Relaxed surfaces of KCuO2 (Cmcm)

Miller indices refer to the conventional cell with roughly a = 4.4 Å, b = 11.7 Å, c = 5.4 Å. A slab's termination, or an adsorbate's site, needn't be the most stable one. Unless it was free, the lattice is the bulk crystal's, which may come from another functional.

A (110) slab (6 Cu, 6 K and 12 O atoms), relaxed in r2SCAN+U:
24
Lattice="5.4023 0 0 0 6.2034 0 0 0 26.2894" pbc="T T F"
K 4.052 3.063 7.875
O 0.014 5.048 8.752
O 2.687 5.048 8.752
Cu 1.351 0.05 9.013
Cu 4.052 0.014 9.021
O 2.719 1.226 9.31
O 5.384 1.226 9.31
K 1.351 3.284 10.315
K 4.052 1.376 11.858
O 0.024 3.471 12.77
O 2.678 3.471 12.77
Cu 4.052 4.613 13.131
Cu 1.351 4.66 13.159
O 2.725 5.803 13.519
O 5.379 5.803 13.519
K 1.351 1.694 14.432
K 4.052 5.99 15.974
O 0.018 1.844 16.98
O 2.683 1.844 16.98
Cu 4.052 3.02 17.277
Cu 1.351 3.056 17.269
O 2.715 4.226 17.537
O 5.388 4.226 17.537
K 1.351 0.007 18.414

A (010) slab (6 Cu, 6 K and 12 O atoms), relaxed in r2SCAN+U:
24
Lattice="4.4086 0 0 0 5.4023 0 0 0 31.7535" pbc="T T F"
K 0 1.351 7.961
O 2.204 0.033 8.845
O 2.204 2.668 8.845
Cu 2.204 4.052 10.033
Cu 2.204 1.351 10.108
O 2.204 2.733 11.295
O 2.204 5.371 11.295
K 0 4.052 12.374
K 2.204 1.351 13.573
O 0 0.025 14.653
O 0 2.676 14.653
Cu 0 4.052 15.85
Cu 0 1.351 15.904
O 0 2.726 17.101
O 0 5.378 17.101
K 2.204 4.052 18.181
K 0 1.351 19.379
O 2.204 0.032 20.459
O 2.204 2.669 20.459
Cu 2.204 4.052 21.645
Cu 2.204 1.351 21.72
O 2.204 2.734 22.908
O 2.204 5.37 22.908
K 0 4.052 23.792

A (111) slab (8 Cu, 8 K and 16 O atoms), relaxed in r2SCAN+U:
32
Lattice="6.2034 0 0 -1.5666 6.7946 0 0 0 28.0042" pbc="T T F"
O 1.011 4.732 8.041
Cu 0.174 3.336 8.509
K 3.011 0.377 8.781
O 5.109 2.068 8.842
K 3.276 4.077 9.201
O 1.255 2.353 9.543
Cu 0.001 1.094 9.946
O 3.503 6.546 10.4
O 1.169 0.268 11.061
Cu 4.669 5.726 11.549
O 3.496 4.407 11.993
K 1.385 2.837 12.23
K 1.713 6.48 12.514
O -0.421 4.887 12.721
Cu 4.612 3.566 13.169
O 3.495 2.215 13.674
O -0.425 2.783 14.331
Cu 4.662 1.433 14.835
O 3.491 0.112 15.283
K -0.21 5.313 15.49
K 1.685 2.162 15.774
O 5.778 0.592 16.011
Cu 3.038 6.067 16.456
O 1.901 4.731 16.943
O 4.204 5.247 17.604
Cu 3.069 3.904 18.058
O 1.815 2.645 18.462
K -0.206 0.921 18.803
O 4.164 2.93 19.162
K 0.059 4.621 19.223
Cu 2.897 1.663 19.495
O 2.059 0.267 19.963

A (021) slab (6 Cu, 6 K and 12 O atoms), relaxed in r2SCAN+U:
24
Lattice="4.4086 0 0 -2.2043 7.9251 0 0 0 25.7131" pbc="T T F"
O 0 5.838 7.795
Cu 0 7.525 8.037
O 2.204 1.415 8.084
K 0 3.144 8.075
K 2.204 5.808 9.452
O 0 7.568 9.824
Cu 2.204 1.467 9.914
O 2.204 3.275 10.009
O 2.204 1.532 11.734
Cu 2.204 3.35 11.84
O 2.204 5.157 12.047
K 0 6.83 12.325
K 0 1.655 13.388
O 2.204 3.328 13.666
Cu 2.204 5.135 13.873
O 2.204 6.953 13.98
O 2.204 5.21 15.705
Cu 2.204 7.018 15.799
O 0 0.917 15.889
K 2.204 2.677 16.261
K 0 5.342 17.638
O 2.204 7.07 17.629
Cu 0 0.96 17.676
O 0 2.647 17.918

A (221) slab (12 Cu, 12 K and 24 O atoms), relaxed in r2SCAN+U:
48
Lattice="6.2034 0 0 -1.5666 11.5639 0 0 0 26.5476" pbc="T T F"
K 3.112 0.868 7.83
O 1.029 5.279 8.114
O 5.111 2.518 8.223
Cu 0.196 3.807 8.209
O 1.303 2.554 8.852
Cu 0.02 1.255 8.967
K 3.283 4.365 9.122
O 3.472 11.467 9.155
K 1.361 7.375 9.639
O 1.213 0.099 9.692
Cu 4.648 10.296 9.913
O 3.443 8.956 10.123
O -0.416 9.157 10.759
Cu 4.6 7.785 10.891
O 3.477 6.354 10.989
K 1.696 10.735 11.125
K 1.397 2.274 11.631
O -0.408 6.684 11.72
Cu 4.671 5.254 11.822
O 3.497 3.859 11.88
O -0.395 4.097 12.655
Cu 4.62 2.718 12.756
O 3.479 1.304 12.914
K 1.704 5.709 12.983
O 5.795 1.634 13.633
K -0.2 8.792 13.565
Cu 4.654 0.219 13.792
O 1.898 10.404 13.892
Cu 3.036 9.247 14.726
O 4.21 10.642 14.667
O 1.912 7.817 14.828
K 1.673 0.663 14.916
K -0.193 3.766 15.422
O 4.23 8.147 15.559
Cu 3.107 6.716 15.657
O 1.92 5.344 15.789
O 4.264 5.545 16.424
Cu 3.059 4.205 16.635
O 1.857 2.838 16.856
K 0.142 7.126 16.909
O 4.235 3.034 17.393
K 4.424 10.136 17.425
Cu 3.05 1.682 17.581
O 1.767 0.383 17.695
O 4.163 0.419 18.325
Cu 1.307 10.694 18.338
O 0.475 9.222 18.433
K -0.042 2.069 18.718

A (132) slab (12 Cu, 12 K and 24 O atoms), relaxed in r2SCAN+U:
48
Lattice="8.226 0 0 -2.3153 8.4849 0 0 0 26.2149" pbc="T T F"
O -0.2 7.648 7.823
O 4.935 2.966 7.918
K 5.492 8.267 7.889
K 2.615 1.855 8.214
Cu 1.428 7.392 8.26
Cu 6.54 2.866 8.45
O 3.176 7.01 8.52
O 0.066 2.413 8.659
K 4.165 4.746 9.727
O 6.752 3.867 9.922
O 1.454 8.165 9.87
Cu 0.277 3.431 10.174
Cu 3.223 7.814 10.165
K -0.768 6.517 10.322
O 2.039 3.14 10.514
O 4.969 7.407 10.468
O 0.323 4.397 11.713
O 5.607 0.131 11.795
K 3.08 1.036 11.961
Cu 2.057 4.023 12.119
Cu 5.046 8.235 12.099
K 6.278 2.759 12.348
O 3.799 3.642 12.466
O -1.438 7.893 12.497
O 7.348 0.592 13.718
O 2.111 4.843 13.749
K -0.367 5.726 13.867
Cu 0.865 0.25 14.115
Cu 3.853 4.462 14.096
K 2.831 7.449 14.254
O 0.304 8.353 14.42
O 5.588 4.087 14.502
O 0.942 1.078 15.747
O 3.871 5.345 15.701
K 6.679 1.967 15.893
Cu 5.634 5.054 16.041
Cu 2.687 0.671 16.05
O 4.457 0.32 16.345
O -0.842 4.618 16.293
K 1.746 3.738 16.488
O 5.845 6.072 17.556
O 2.735 1.475 17.695
Cu -0.629 5.619 17.765
Cu 4.483 1.092 17.955
K 3.295 6.63 18.001
K 0.419 0.218 18.326
O 0.975 5.519 18.297
O 6.11 0.837 18.392

A (101) slab (14 Cu, 14 K and 28 O atoms), relaxed in r2SCAN+U:
56
Lattice="6.9729 0 0 0 11.597 0 0 0 27.5459" pbc="T T F"
O 1.228 7.004 8.03
O 4.714 10.391 8.03
K 5.892 8.04 8.49
K 2.406 9.355 8.49
Cu 2.353 6.04 8.846
Cu 5.839 11.356 8.846
O 6.762 1.129 9.623
O 3.275 4.67 9.623
O 3.55 7.124 9.615
O 0.064 10.271 9.615
K 4.414 2.389 10.307
K 0.927 3.41 10.307
Cu 1.006 0.008 10.419
Cu 4.493 5.791 10.419
O 2.08 1.235 11.229
O 5.566 4.564 11.229
O 5.578 7.013 11.206
O 2.092 10.382 11.206
Cu 3.147 -0.001 12.057
Cu 6.633 5.799 12.057
K 3.121 8.133 12.089
K 6.607 9.262 12.089
O 4.17 1.256 12.885
O 0.684 4.542 12.885
O 0.727 6.989 12.931
O 4.214 10.407 12.931
Cu 5.232 0.064 13.773
K 1.745 2.299 13.773
K 5.232 3.499 13.773
Cu 1.745 5.735 13.773
O 2.764 6.989 14.615
O 6.25 10.407 14.615
O 6.293 1.256 14.661
O 2.807 4.542 14.661
Cu 0.344 -0.001 15.489
Cu 3.83 5.799 15.489
K 0.37 8.133 15.457
K 3.856 9.262 15.457
O 1.411 1.235 16.317
O 4.898 4.564 16.317
O 4.886 7.013 16.34
O 1.399 10.382 16.34
Cu 2.485 0.008 17.127
Cu 5.971 5.791 17.127
K 6.05 2.389 17.239
K 2.564 3.41 17.239
O 3.702 1.129 17.923
O 0.216 4.67 17.923
O 6.914 7.124 17.93
O 3.427 10.271 17.93
Cu 1.138 6.04 18.7
Cu 4.625 11.356 18.7
K 4.572 8.04 19.056
K 1.085 9.355 19.056
O 2.263 7.004 19.516
O 5.75 10.391 19.516

A (121) slab (16 Cu, 16 K and 32 O atoms), relaxed in r2SCAN+U:
64
Lattice="6.9729 0 0 -1.3981 13.4595 0 0 0 27.9421" pbc="T T F"
K 4.447 11.018 7.947
O 2.617 2.557 8.227
O 3.369 13.263 8.344
Cu 3.76 1.309 8.398
K 0.349 3.317 9.13
O 4.176 8.761 9.327
O 5.004 1.958 9.517
Cu 5.942 0.391 9.616
O 6.082 5.842 9.693
Cu 5.238 7.455 9.66
K 3.788 4.306 9.765
O 5.515 12.335 9.819
K 1.839 9.243 10.655
O 0.065 1.067 10.897
Cu 0.329 6.336 10.98
O -0.593 7.906 10.959
O 1.363 4.847 11.079
Cu -0.327 13.011 11.079
O 0.606 11.462 11.305
K 5.197 10.238 11.452
K 4.532 1.522 12.199
O 1.42 6.98 12.276
O 2.15 0.168 12.419
Cu 2.451 5.48 12.413
O 3.459 3.968 12.509
Cu 1.732 12.105 12.571
O 2.783 10.62 12.745
K 1.065 2.582 12.765
O 3.545 6.082 13.734
K 5.954 7.435 13.678
Cu 4.548 4.562 13.855
O 2.798 12.785 13.892
O 5.568 3.07 14.05
Cu 3.819 11.293 14.087
O 4.822 9.773 14.208
K 2.412 8.42 14.264
O 5.584 5.236 15.197
K 0.328 13.273 15.177
Cu -0.338 3.75 15.371
O 4.908 11.887 15.433
O 0.642 2.228 15.524
Cu -1.057 10.375 15.529
K 5.233 0.874 15.743
O -0.027 8.875 15.666
K 3.17 5.617 16.49
O 0.787 4.393 16.637
Cu 1.721 2.844 16.864
O 0.031 11.008 16.863
O 2.727 1.329 17.045
O 1.987 7.949 16.983
Cu 1.064 9.519 16.962
K -0.446 6.613 17.287
O 2.851 3.521 18.123
O 2.284 10.013 18.249
K 4.579 11.549 18.177
Cu 3.823 2.004 18.326
Cu 3.128 8.4 18.282
O 4.761 0.437 18.425
O 4.191 7.094 18.616
K 1.045 12.538 18.812
Cu 6.005 1.087 19.544
O 4.997 2.592 19.598
O -1.223 13.298 19.715
K 3.919 4.837 19.995
